Relaxed structures: P63mc CdBr2(0001) [4H polytype] on P-3m1 PtS2(0001)

7 cells of CdBr2(0001) on 9 of PtS2(0001), with [41-50] along [11-20]; the film is strained by +1.1% and +1.1% in the plane and −0.6% along its normal. The learned potential PET-MAD placed the film on the substrate, for up to three pairs of terminations. DFT then relaxed up to 6 Å on each side of the interface, with the rest of the substrate held and the rest of the film rigid, and the same atoms of each slab alone.

The interface (56 Br, 28 Cd, 45 Pt and 90 S atoms), relaxed in r2SCAN+rVV10:
219
Lattice="10.6684 0 0 -5.3342 9.2391 0 0 0 61.44" pbc="T T F"
S 1.774 1.02 6.763
S 5.33 1.02 6.763
S 8.886 1.02 6.763
S -0.004 4.1 6.763
S 3.552 4.1 6.763
S 7.108 4.1 6.763
S -1.782 7.179 6.763
S 1.774 7.179 6.763
S 5.33 7.179 6.763
Pt 1.774 3.072 8
Pt 5.33 3.072 8
Pt 8.886 3.072 8
Pt -0.004 6.152 8
Pt 3.552 6.152 8
Pt 7.108 6.152 8
Pt -1.782 9.232 8
Pt 1.774 9.232 8
Pt 5.33 9.232 8
S -0.004 2.048 9.213
S 3.552 2.048 9.213
S 7.108 2.048 9.213
S -1.782 5.128 9.213
S 1.774 5.128 9.213
S 5.33 5.128 9.213
S -3.56 8.208 9.213
S -0.004 8.208 9.213
S 3.552 8.208 9.213
S 1.778 1.027 11.847
S 5.334 1.027 11.847
S 8.89 1.027 11.847
S 0 4.106 11.847
S 3.556 4.106 11.847
S 7.112 4.106 11.847
S -1.778 7.186 11.847
S 1.778 7.186 11.847
S 5.334 7.186 11.847
Pt 0 0 13.072
Pt 3.556 0 13.072
Pt 7.112 0 13.072
Pt -1.778 3.08 13.072
Pt 1.778 3.08 13.072
Pt 5.334 3.08 13.072
Pt -3.556 6.159 13.072
Pt 0 6.159 13.072
Pt 3.556 6.159 13.072
S 0 2.053 14.297
S 3.556 2.053 14.297
S 7.112 2.053 14.297
S -1.778 5.133 14.297
S 1.778 5.133 14.297
S 5.334 5.133 14.297
S -3.556 8.213 14.297
S 0 8.213 14.297
S 3.556 8.213 14.297
S 1.778 1.027 16.94
S 5.334 1.027 16.94
S 8.89 1.027 16.94
S 0 4.106 16.94
S 3.556 4.106 16.94
S 7.112 4.106 16.94
S -1.778 7.186 16.94
S 1.778 7.186 16.94
S 5.334 7.186 16.94
Pt 0 0 18.165
Pt 3.556 0 18.165
Pt 7.112 0 18.165
Pt -1.778 3.08 18.165
Pt 1.778 3.08 18.165
Pt 5.334 3.08 18.165
Pt -3.556 6.159 18.165
Pt 0 6.159 18.165
Pt 3.556 6.159 18.165
S 0 2.053 19.39
S 3.556 2.053 19.39
S 7.112 2.053 19.39
S -1.778 5.133 19.39
S 1.778 5.133 19.39
S 5.334 5.133 19.39
S -3.556 8.213 19.39
S 0 8.213 19.39
S 3.556 8.213 19.39
S 1.778 1.027 22.034
S 5.334 1.027 22.034
S 8.89 1.027 22.034
S 0 4.106 22.034
S 3.556 4.106 22.034
S 7.112 4.106 22.034
S -1.778 7.186 22.034
S 1.778 7.186 22.034
S 5.334 7.186 22.034
Pt 0 0 23.259
Pt 3.556 0 23.259
Pt 7.112 0 23.259
Pt -1.778 3.08 23.259
Pt 1.778 3.08 23.259
Pt 5.334 3.08 23.259
Pt -3.556 6.159 23.259
Pt 0 6.159 23.259
Pt 3.556 6.159 23.259
S 0 2.053 24.484
S 3.556 2.053 24.484
S 7.112 2.053 24.484
S -1.778 5.133 24.484
S 1.778 5.133 24.484
S 5.334 5.133 24.484
S -3.556 8.213 24.484
S 0 8.213 24.484
S 3.556 8.213 24.484
S 1.77 1.034 27.106
S 5.345 1.031 27.108
S 8.885 1.03 27.123
S -0.001 4.098 27.122
S 3.562 4.111 27.123
S 7.118 4.109 27.122
S -1.781 7.176 27.104
S 1.779 7.178 27.123
S 5.326 7.19 27.121
Pt -0.003 0.006 28.33
Pt 3.556 0 28.302
Pt -1.778 3.079 28.339
Pt 1.781 3.078 28.331
Pt 5.341 3.079 28.33
Pt -0.005 6.152 28.328
Pt 3.556 6.159 28.343
Pt 7.11 6.161 28.329
Pt 1.778 9.235 28.331
S 3.57 2.045 29.544
S -3.554 8.229 29.541
S -0.015 8.204 29.54
S 7.114 2.043 29.57
S 0.008 2.062 29.57
S -1.791 5.138 29.568
S 1.775 5.131 29.574
S 5.335 5.136 29.575
S 3.555 8.216 29.576
Br 3.486 6.197 32.844
Br 9.571 0.906 32.865
Br 2.691 2.228 32.899
Br 6.53 3.567 32.862
Br -0.31 4.876 32.867
Br -3.356 7.494 32.906
Br 0.439 8.868 32.905
Cd 7.296 1.367 34.424
Cd 0.431 2.677 34.425
Cd 4.243 4.005 34.406
Cd -2.607 5.314 34.426
Cd 1.208 6.639 34.41
Cd 5.004 7.95 34.413
Cd 3.483 0.04 34.461
Br 8.82 3.119 35.95
Br 1.965 4.447 35.947
Br 5.763 5.754 35.949
Br 2.728 8.393 35.948
Br 1.185 0.472 35.959
Br 5.009 1.817 35.958
Br -1.072 7.07 35.958
Br 9.575 0.928 39.089
Br 2.717 2.248 39.089
Br 6.527 3.567 39.089
Br -0.331 4.887 39.089
Br 3.479 6.207 39.089
Br -3.379 7.527 39.089
Br 0.431 8.847 39.089
Cd 1.192 0.488 40.642
Cd 5.002 1.808 40.642
Cd 8.812 3.128 40.642
Cd 1.954 4.448 40.642
Cd 5.764 5.768 40.642
Cd -1.094 7.088 40.642
Cd 2.716 8.408 40.642
Br 3.477 0.048 42.194
Br 7.287 1.368 42.194
Br 0.429 2.688 42.194
Br 4.239 4.008 42.194
Br -2.619 5.328 42.194
Br 1.191 6.648 42.194
Br 5.001 7.968 42.194
Br 9.571 0.929 45.357
Br 2.712 2.249 45.357
Br 6.522 3.568 45.357
Br -0.336 4.888 45.357
Br 3.474 6.208 45.357
Br -3.384 7.528 45.357
Br 0.426 8.848 45.357
Cd 3.476 0.048 46.907
Cd 7.286 1.368 46.907
Cd 0.427 2.688 46.907
Cd 4.238 4.008 46.907
Cd -2.621 5.327 46.907
Cd 1.19 6.647 46.907
Cd 5 7.967 46.907
Br 1.189 0.488 48.461
Br 4.999 1.808 48.461
Br 8.809 3.127 48.461
Br 1.951 4.447 48.461
Br 5.761 5.767 48.461
Br -1.097 7.087 48.461
Br 2.713 8.407 48.461
Br 9.575 0.928 51.596
Br 2.717 2.248 51.596
Br 6.527 3.568 51.596
Br -0.331 4.888 51.596
Br 3.479 6.208 51.596
Br -3.379 7.528 51.596
Br 0.431 8.848 51.596
Cd 1.192 0.489 53.136
Cd 5.002 1.809 53.136
Cd 8.812 3.129 53.136
Cd 1.954 4.449 53.136
Cd 5.764 5.769 53.136
Cd -1.094 7.088 53.136
Cd 2.716 8.408 53.136
Br 3.476 0.048 54.677
Br 7.287 1.368 54.677
Br 0.428 2.688 54.677
Br 4.239 4.008 54.677
Br -2.62 5.328 54.677
Br 1.19 6.648 54.677
Br 5.001 7.968 54.677

The strained slab of P63mc CdBr2(0001) [4H polytype] alone (56 Br and 28 Cd atoms), relaxed in r2SCAN+rVV10:
84
Lattice="10.6684 0 0 -5.3342 9.2391 0 0 0 35.84" pbc="T T F"
Br 9.572 0.923 7.012
Br 2.716 2.24 7.013
Br 6.525 3.562 7.013
Br -0.334 4.882 7.015
Br 3.476 6.201 7.014
Br -3.381 7.521 7.013
Br 0.428 8.842 7.013
Cd 3.479 0.044 8.559
Cd 7.289 1.364 8.557
Cd 0.431 2.683 8.557
Cd 4.24 4.003 8.558
Cd -2.618 5.324 8.558
Cd 1.192 6.644 8.559
Cd 5.002 7.964 8.559
Br 1.195 0.483 10.1
Br 5.005 1.803 10.099
Br 8.814 3.123 10.099
Br 1.956 4.444 10.098
Br 5.766 5.762 10.097
Br -1.094 7.081 10.1
Br 2.717 8.404 10.1
Br 9.575 0.928 13.241
Br 2.717 2.248 13.241
Br 6.527 3.567 13.241
Br -0.331 4.887 13.241
Br 3.479 6.207 13.241
Br -3.379 7.527 13.241
Br 0.431 8.847 13.241
Cd 1.192 0.488 14.794
Cd 5.002 1.808 14.794
Cd 8.812 3.128 14.794
Cd 1.954 4.448 14.794
Cd 5.764 5.768 14.794
Cd -1.094 7.088 14.794
Cd 2.716 8.408 14.794
Br 3.477 0.048 16.346
Br 7.287 1.368 16.346
Br 0.429 2.688 16.346
Br 4.239 4.008 16.346
Br -2.619 5.328 16.346
Br 1.191 6.648 16.346
Br 5.001 7.968 16.346
Br 9.571 0.929 19.509
Br 2.712 2.249 19.509
Br 6.522 3.568 19.509
Br -0.336 4.888 19.509
Br 3.474 6.208 19.509
Br -3.384 7.528 19.509
Br 0.426 8.848 19.509
Cd 3.476 0.048 21.058
Cd 7.286 1.368 21.058
Cd 0.427 2.688 21.058
Cd 4.238 4.008 21.058
Cd -2.621 5.327 21.058
Cd 1.19 6.647 21.058
Cd 5 7.967 21.058
Br 1.189 0.488 22.613
Br 4.999 1.808 22.613
Br 8.809 3.127 22.613
Br 1.951 4.447 22.613
Br 5.761 5.767 22.613
Br -1.097 7.087 22.613
Br 2.713 8.407 22.613
Br 9.575 0.928 25.747
Br 2.717 2.248 25.747
Br 6.527 3.568 25.747
Br -0.331 4.888 25.747
Br 3.479 6.208 25.747
Br -3.379 7.528 25.747
Br 0.431 8.848 25.747
Cd 1.192 0.489 27.287
Cd 5.002 1.809 27.287
Cd 8.812 3.129 27.287
Cd 1.954 4.449 27.287
Cd 5.764 5.769 27.287
Cd -1.094 7.088 27.287
Cd 2.716 8.408 27.287
Br 3.476 0.048 28.828
Br 7.287 1.368 28.828
Br 0.428 2.688 28.828
Br 4.239 4.008 28.828
Br -2.62 5.328 28.828
Br 1.19 6.648 28.828
Br 5.001 7.968 28.828
